Relaxed point defects in KHoW2O8 (C2/c)

Each is one defect in a periodic cell, named by the atoms that it adds and removes. Nearby atoms may have rearranged, and its site needn't be the most stable one. Unless it was free, the lattice is the bulk crystal's, which may come from another functional.

O in place of one W atom (Ho8K8O65W15, charge +2), loosely relaxed in r2SCAN:
96
Lattice="10.6239 0 -0.1931 0.989 0 11.3863 4.8175 -10.3193 -5.7897" pbc="T T T"
K 14.29 -8.271 -4.547
O 11.206 -8.71 -3.775
O 8.108 -9.256 -3.186
O 12.585 -6.468 -2.973
O 5.46 -9.582 -2.659
O 9.424 -6.88 -2.262
O 13.516 -9.37 -2.025
O 8.098 -4.341 -1.974
Ho 11.749 -8.07 -1.673
W 15.002 -10.307 -1.632
K 6.534 -7.29 -1.618
Ho 6.592 -2.726 -1.61
W 9.576 -5.222 -1.52
O 10.198 -9.554 -1.252
O 5.112 -4.814 -1.217
O 3.907 -5.159 -0.906
O 8.826 -1.678 -0.9
O 3.732 -6.438 -0.827
O 7.614 -9.551 -0.495
O 11.087 -6.335 -0.39
O 5.722 -1.155 -0.286
O 10.159 -4.134 -0.011
O 4.953 -9.153 0.068
O 8.297 -5.991 0.152
O 3.022 -0.804 0.233
O 12.559 -8.618 0.447
O 7.092 -3.552 0.537
O 11.045 -0.88 0.844
O 12.446 -3.519 0.872
O 5.696 -5.97 0.973
W 11.547 -5.276 1.076
W 6.309 -10.31 1.22
Ho 9.383 -2.354 1.23
W 6.27 -0.019 1.219
W 12.654 -10.256 1.256
K 9.388 -8.307 1.269
Ho 4.2 -7.556 1.447
O 13.101 -6.057 1.44
W 7.268 -5.177 1.373
K 4.342 -3.04 1.363
W 1.947 -0.049 1.442
O 7.799 -0.841 1.64
O 6.436 -8.666 2.032
O 11.523 -3.456 2.02
O 10.519 -5.96 2.375
O 5.22 -0.798 2.436
O 13.948 -9.179 2.46
O 8.606 -4.047 2.496
O 7.836 -6.279 2.858
O 2.521 -1.189 2.943
O 11.239 -9.584 2.957
O 5.928 -4.392 3.064
O 9.941 -1.608 3.378
O 4.692 -6.799 3.498
O 8.654 -9.507 3.75
O 3.315 -4.318 3.84
K 12.319 -7.268 4.04
W 9.208 -5.143 4.023
Ho 12.4 -2.772 4.113
K 7.077 -2.051 4.117
W 3.844 -0.039 4.102
Ho 7.049 -7.968 4.153
W 4.852 -5.144 4.268
O 10.74 -4.295 4.438
O 5.422 -9.496 4.541
O 9.306 -6.79 4.805
O 3.962 -1.679 4.937
O 13.451 -9.571 5.141
O 8.137 -4.352 5.207
O 11.525 -1.105 5.31
O 6.228 -6.253 5.387
O 10.724 -9.229 5.654
O 14.101 -5.948 5.747
O 5.406 -4.009 5.755
O 8.872 -0.741 5.845
O 7.616 -8.71 6.262
O 12.693 -3.54 6.41
O 11.473 -6.145 6.507
O 6.291 -0.708 6.581
Ho 9.821 -7.564 6.922
W 6.768 -5.137 6.897
K 9.921 -3.096 6.95
Ho 4.821 -2.234 7.003
W 13.01 -5.456 7.064
O 8.297 -5.968 7.319
O 3.034 -0.802 7.389
O 3.142 -3.633 7.642
O 6.879 -3.465 7.725
O 5.688 -5.932 8.019
O 11.056 -0.773 8.026
O 8.371 -1.11 8.53
O 11.701 -4.539 8.675
O 5.209 -1.718 9.187
W 9.709 -0.013 9.73
K 2.205 -2.133 9.907
W 5.353 -0.032 9.957

O in place of one W atom (Ho8K8O65W15, charge -6), loosely relaxed in r2SCAN:
96
Lattice="10.6239 0 -0.1931 0.989 0 11.3863 4.8175 -10.3193 -5.7897" pbc="T T T"
K 14.18 -8.21 -4.564
W 6.688 -10.221 -4.266
O 11.169 -8.707 -3.802
O 8.092 -9.118 -3.185
O 12.526 -6.53 -3.149
O 5.291 -9.419 -2.601
O 9.452 -6.762 -2.289
O 13.056 -9.982 -2.17
O 8.137 -4.259 -1.928
W 8.666 -10.264 -1.67
Ho 11.96 -8.021 -1.668
K 6.386 -7.041 -1.639
W 14.773 -10.07 -1.523
W 9.659 -5.132 -1.499
Ho 6.287 -3.024 -1.523
O 10.194 -9.434 -1.294
O 14.056 -8.135 -1.154
O 5.117 -4.562 -0.831
O 9.012 -1.52 -0.826
O 4.255 -5.685 -0.638
O 7.652 -9.497 -0.426
O 11.061 -6.19 -0.399
O 5.594 -1.199 -0.263
O 2.175 -4.007 0.049
O 10.125 -3.964 0.003
O 5.116 -9.141 0.216
O 8.38 -5.897 0.164
O 2.94 -0.721 0.327
O 12.058 -8.737 0.599
O 7.204 -3.454 0.594
W 11.758 -4.88 0.936
O 10.986 -0.756 0.915
Ho 4.065 -7.249 0.955
O 5.942 -6.176 1.09
W 6.215 -0.024 1.196
K 9.454 -8.125 1.252
K 4.169 -3.07 1.337
W 12.487 -10.305 1.369
W 7.327 -5.111 1.399
Ho 9.439 -2.327 1.354
O 12.998 -6.049 1.549
O 7.717 -0.908 1.514
O 6.65 -8.759 2.103
O 11.531 -3.42 2.084
O 13.855 -9.173 2.397
O 10.498 -5.809 2.425
O 5.166 -0.788 2.437
O 8.599 -3.994 2.563
O 7.882 -6.297 2.867
O 11.145 -9.593 3.006
O 5.912 -4.361 2.963
O 2.445 -1.023 3.02
O 4.579 -6.712 3.335
O 9.972 -1.459 3.436
O 8.568 -9.534 3.817
O 3.331 -4.194 3.764
W 14.454 -10.297 3.918
K 12.388 -7.181 3.946
W 9.387 -5.253 3.9
Ho 7.021 -7.934 4.113
Ho 12.253 -2.72 4.109
W 4.809 -5.133 4.186
K 7.094 -2.096 4.177
O 5.282 -9.299 4.506
O 10.698 -4.212 4.538
O 9.448 -6.853 4.809
O 4.043 -1.583 4.883
O 13.332 -9.556 5.126
O 8.161 -4.475 5.126
O 6.221 -6.238 5.206
O 11.436 -1.046 5.36
O 10.683 -9.23 5.67
O 5.471 -3.985 5.655
O 3.581 -5.902 5.836
O 8.842 -0.632 5.96
O 12.924 -3.505 6.062
O 7.475 -8.627 6.272
O 11.562 -5.882 6.536
W 6.907 -5.137 6.73
O 6.238 -0.993 6.732
Ho 10.086 -7.403 6.944
K 9.935 -3.155 6.942
W 13.24 -5.178 7.028
Ho 4.496 -2.485 6.993
W 1.449 -0.009 7.066
O 8.451 -5.942 7.251
O 2.975 -0.919 7.393
O 6.945 -3.561 7.686
O 5.877 -6.086 7.765
O 11.002 -0.763 8.115
O 3.744 -4.068 8.204
O 11.732 -4.364 8.698
O 8.262 -1.148 8.684
O 5.086 -1.699 9.196
K 2.255 -2.14 9.899
W 5.266 -0.072 9.997

O in place of one W atom (Ho8K8O65W15, charge +3, atomic moments summing to 0.9 μB), loosely relaxed in r2SCAN:
96
Lattice="10.6239 0 -0.1931 0.989 0 11.3863 4.8175 -10.3193 -5.7897" pbc="T T T"
K 14.304 -8.262 -4.546
O 11.17 -8.699 -3.78
O 8.1 -9.271 -3.193
O 12.576 -6.486 -2.969
O 5.457 -9.593 -2.663
O 10.727 -4.556 -2.677
O 9.361 -6.855 -2.291
O 13.515 -9.412 -2.044
O 8.111 -4.318 -1.971
Ho 11.777 -8.125 -1.695
K 6.526 -7.281 -1.627
W 9.556 -5.236 -1.523
O 10.186 -9.554 -1.256
O 5.026 -4.805 -1.257
O 3.762 -6.489 -0.858
O 3.863 -5.208 -0.923
O 8.811 -1.671 -0.903
O 7.599 -9.55 -0.501
O 11.028 -6.445 -0.385
O 5.719 -1.151 -0.281
O 10.29 -4.127 0.002
O 4.946 -9.151 0.061
O 8.349 -5.942 0.162
O 3.021 -0.827 0.246
O 12.575 -8.599 0.452
O 7.105 -3.534 0.551
O 5.722 -5.964 0.942
O 11.053 -0.936 0.859
W 11.48 -5.384 1.034
O 12.441 -3.471 0.966
W 6.298 -10.29 1.224
Ho 9.32 -2.31 1.225
W 6.247 -0.013 1.22
W 12.652 -10.243 1.255
K 9.351 -8.373 1.264
Ho 4.213 -7.556 1.444
O 13.133 -5.945 1.351
W 7.274 -5.163 1.378
K 4.371 -3.033 1.377
W 1.944 -0.065 1.447
O 7.787 -0.818 1.656
O 6.417 -8.639 2.026
O 11.64 -3.522 2.058
O 10.55 -6.093 2.353
O 5.206 -0.803 2.437
O 13.943 -9.159 2.472
O 8.673 -4.061 2.472
O 7.841 -6.267 2.863
O 11.232 -9.575 2.963
O 2.508 -1.206 2.963
O 5.948 -4.391 3.05
O 9.955 -1.625 3.366
O 4.687 -6.784 3.488
O 8.638 -9.521 3.754
O 3.328 -4.306 3.833
W 14.515 -10.313 3.946
W 9.209 -5.146 4.027
K 12.33 -7.279 4.08
K 7.069 -2.047 4.134
W 3.832 -0.041 4.101
Ho 7.046 -7.969 4.157
W 10.19 -0.004 4.154
W 4.863 -5.134 4.259
O 10.775 -4.33 4.385
Ho 1.82 -2.759 4.396
O 5.414 -9.487 4.552
O 9.3 -6.791 4.809
O 3.952 -1.678 4.953
O 13.44 -9.561 5.151
O 8.163 -4.333 5.203
O 11.511 -1.105 5.332
O 6.23 -6.242 5.382
O 10.708 -9.233 5.657
O 14.098 -5.927 5.749
O 5.417 -3.994 5.741
O 8.866 -0.736 5.848
O 7.601 -8.735 6.261
O 12.703 -3.526 6.447
O 11.467 -6.126 6.515
O 6.283 -0.676 6.575
Ho 9.811 -7.565 6.913
W 6.767 -5.122 6.894
K 9.917 -3.079 6.956
Ho 4.832 -2.222 7.009
W 13.014 -5.464 7.075
O 8.285 -5.968 7.314
O 3.026 -0.785 7.392
O 3.157 -3.63 7.652
O 6.893 -3.448 7.711
O 5.676 -5.906 8.011
O 11.049 -0.748 8.034
O 8.367 -1.092 8.532
O 5.219 -1.718 9.191
Ho 7.572 -2.704 9.765
K 2.197 -2.062 9.859
W 5.347 -0.029 9.954

O in place of one W atom (Ho8K8O65W15, charge +1, atomic moments summing to 0.9 μB), loosely relaxed in r2SCAN:
96
Lattice="10.6239 0 -0.1931 0.989 0 11.3863 4.8175 -10.3193 -5.7897" pbc="T T T"
K 14.286 -8.275 -4.548
O 11.247 -8.721 -3.757
O 8.12 -9.252 -3.188
O 12.567 -6.462 -2.998
O 5.467 -9.568 -2.651
O 9.411 -6.866 -2.274
O 13.521 -9.41 -2.015
O 8.094 -4.326 -1.975
Ho 11.821 -8.047 -1.652
W 15.023 -10.315 -1.626
K 6.456 -7.19 -1.595
Ho 6.472 -2.799 -1.602
W 9.568 -5.216 -1.525
O 10.215 -9.523 -1.258
O 4.93 -4.632 -1.071
O 8.887 -1.667 -0.893
O 3.791 -6.604 -0.782
O 3.732 -5.22 -0.831
O 7.627 -9.536 -0.494
O 11.092 -6.321 -0.398
O 5.721 -1.154 -0.285
O 10.182 -4.116 -0.031
O 4.961 -9.179 0.083
O 8.335 -5.983 0.143
O 3.027 -0.805 0.237
O 12.543 -8.64 0.464
O 7.093 -3.558 0.528
O 12.455 -3.509 0.892
O 11.051 -0.867 0.854
O 5.773 -6.024 1.017
W 11.553 -5.26 1.069
W 6.319 -10.313 1.23
Ho 9.394 -2.357 1.221
W 6.283 -0.015 1.224
W 12.663 -10.278 1.274
K 9.401 -8.306 1.261
K 4.351 -3.064 1.341
Ho 4.173 -7.524 1.375
W 7.297 -5.177 1.369
W 1.959 -0.043 1.447
O 13.09 -6.045 1.458
O 7.807 -0.854 1.641
O 6.468 -8.678 2.035
O 11.494 -3.45 2.026
O 13.962 -9.198 2.443
O 10.525 -5.954 2.359
O 5.226 -0.799 2.438
O 8.625 -4.036 2.5
O 7.868 -6.284 2.866
O 2.526 -1.177 2.949
O 11.249 -9.574 2.965
O 5.943 -4.389 3.05
O 9.968 -1.617 3.383
O 4.65 -6.78 3.458
O 8.663 -9.502 3.758
O 3.324 -4.288 3.827
K 12.329 -7.27 4.027
W 9.213 -5.145 4.018
Ho 7.058 -7.963 4.146
Ho 12.393 -2.777 4.103
K 7.089 -2.049 4.115
W 3.864 -0.021 4.107
W 4.852 -5.145 4.24
O 10.751 -4.305 4.44
O 5.414 -9.474 4.535
O 9.309 -6.79 4.812
O 3.984 -1.661 4.939
O 13.448 -9.581 5.141
O 8.144 -4.343 5.196
O 6.223 -6.251 5.339
O 11.547 -1.111 5.308
O 10.733 -9.221 5.666
O 14.093 -5.943 5.728
O 5.401 -4.011 5.738
O 8.883 -0.766 5.865
O 7.624 -8.704 6.265
O 12.641 -3.543 6.378
O 11.468 -6.159 6.486
O 6.292 -0.715 6.589
Ho 9.804 -7.548 6.93
W 6.742 -5.148 6.88
W 13 -5.455 7.045
K 9.898 -3.106 6.974
Ho 4.832 -2.247 7.001
O 8.29 -5.957 7.304
O 3.046 -0.808 7.389
O 3.118 -3.622 7.586
O 6.836 -3.475 7.72
O 5.679 -5.963 7.97
O 11.069 -0.787 8.033
O 8.345 -1.137 8.564
O 11.694 -4.538 8.661
O 5.212 -1.7 9.181
W 9.713 -0.021 9.729
K 2.224 -2.151 9.913
W 5.364 -0.022 9.964

O in place of one W atom (Ho8K8O65W15, charge -5, atomic moments summing to 0.8 μB), loosely relaxed in r2SCAN:
96
Lattice="10.6239 0 -0.1931 0.989 0 11.3863 4.8175 -10.3193 -5.7897" pbc="T T T"
K 14.207 -8.176 -4.551
W 6.755 -10.222 -4.264
O 11.234 -8.717 -3.792
O 8.127 -9.12 -3.164
O 12.529 -6.498 -3.116
O 5.322 -9.407 -2.578
O 9.386 -6.739 -2.295
O 13.13 -9.937 -2.188
O 8.119 -4.217 -1.931
W 8.705 -10.262 -1.649
Ho 12.013 -8.004 -1.65
K 6.4 -7.108 -1.623
Ho 6.344 -2.887 -1.608
W 14.82 -10.069 -1.514
W 9.625 -5.124 -1.496
O 10.233 -9.424 -1.28
O 14.106 -8.082 -1.079
O 4.886 -4.389 -1.075
O 4.286 -5.556 -0.814
O 8.993 -1.553 -0.787
O 7.684 -9.507 -0.404
O 11.024 -6.208 -0.405
O 5.636 -1.163 -0.276
O 2.166 -4.062 0.036
O 10.102 -3.982 0.017
O 8.294 -5.897 0.146
O 5.148 -9.179 0.227
O 2.986 -0.726 0.321
O 6.859 -3.603 0.505
O 12.14 -8.703 0.631
W 11.745 -4.924 0.93
O 11.03 -0.72 0.921
O 5.786 -6.195 1.023
K 9.467 -8.108 1.236
Ho 4.004 -7.507 1.191
W 6.257 -0.026 1.211
K 4.154 -3.061 1.344
W 12.502 -10.304 1.371
W 7.207 -5.158 1.377
Ho 9.542 -2.315 1.394
O 12.994 -6.093 1.534
O 7.724 -0.983 1.528
O 6.584 -8.775 2.142
O 11.547 -3.427 2.059
O 13.926 -9.186 2.41
O 10.46 -5.796 2.381
O 5.184 -0.776 2.435
O 8.512 -3.994 2.465
O 7.82 -6.321 2.842
O 11.2 -9.56 3.009
O 5.863 -4.422 2.971
O 2.472 -1.021 3.031
O 4.533 -6.763 3.402
O 10.03 -1.468 3.455
O 8.607 -9.519 3.81
W 9.323 -5.238 3.849
O 3.296 -4.223 3.778
K 12.333 -7.147 4.009
Ho 7.054 -7.94 4.141
Ho 12.237 -2.73 4.101
W 4.767 -5.161 4.215
K 7.077 -2.088 4.153
O 10.65 -4.212 4.48
O 5.34 -9.349 4.552
O 9.421 -6.825 4.776
O 4.091 -1.584 4.891
O 13.383 -9.563 5.14
O 8.116 -4.457 5.068
O 6.206 -6.258 5.239
O 11.466 -1.071 5.394
O 10.716 -9.21 5.679
O 5.449 -3.998 5.651
O 3.565 -5.894 5.869
O 8.851 -0.625 5.957
O 12.89 -3.509 6.06
O 7.57 -8.608 6.294
O 11.544 -5.882 6.546
W 6.889 -5.121 6.725
O 6.246 -0.953 6.723
Ho 10.052 -7.392 6.937
K 9.959 -3.197 6.904
W 13.212 -5.159 7.047
Ho 4.524 -2.481 6.996
W 1.474 -0.048 7.096
O 8.455 -5.889 7.215
O 3.02 -0.908 7.426
O 6.927 -3.513 7.645
O 5.892 -6.047 7.808
O 11.031 -0.812 8.147
O 3.718 -4.032 8.21
O 11.716 -4.373 8.71
O 8.299 -1.131 8.674
O 5.156 -1.666 9.181
W 9.693 0 9.741
K 2.311 -2.17 9.897
W 5.312 -0.037 9.996
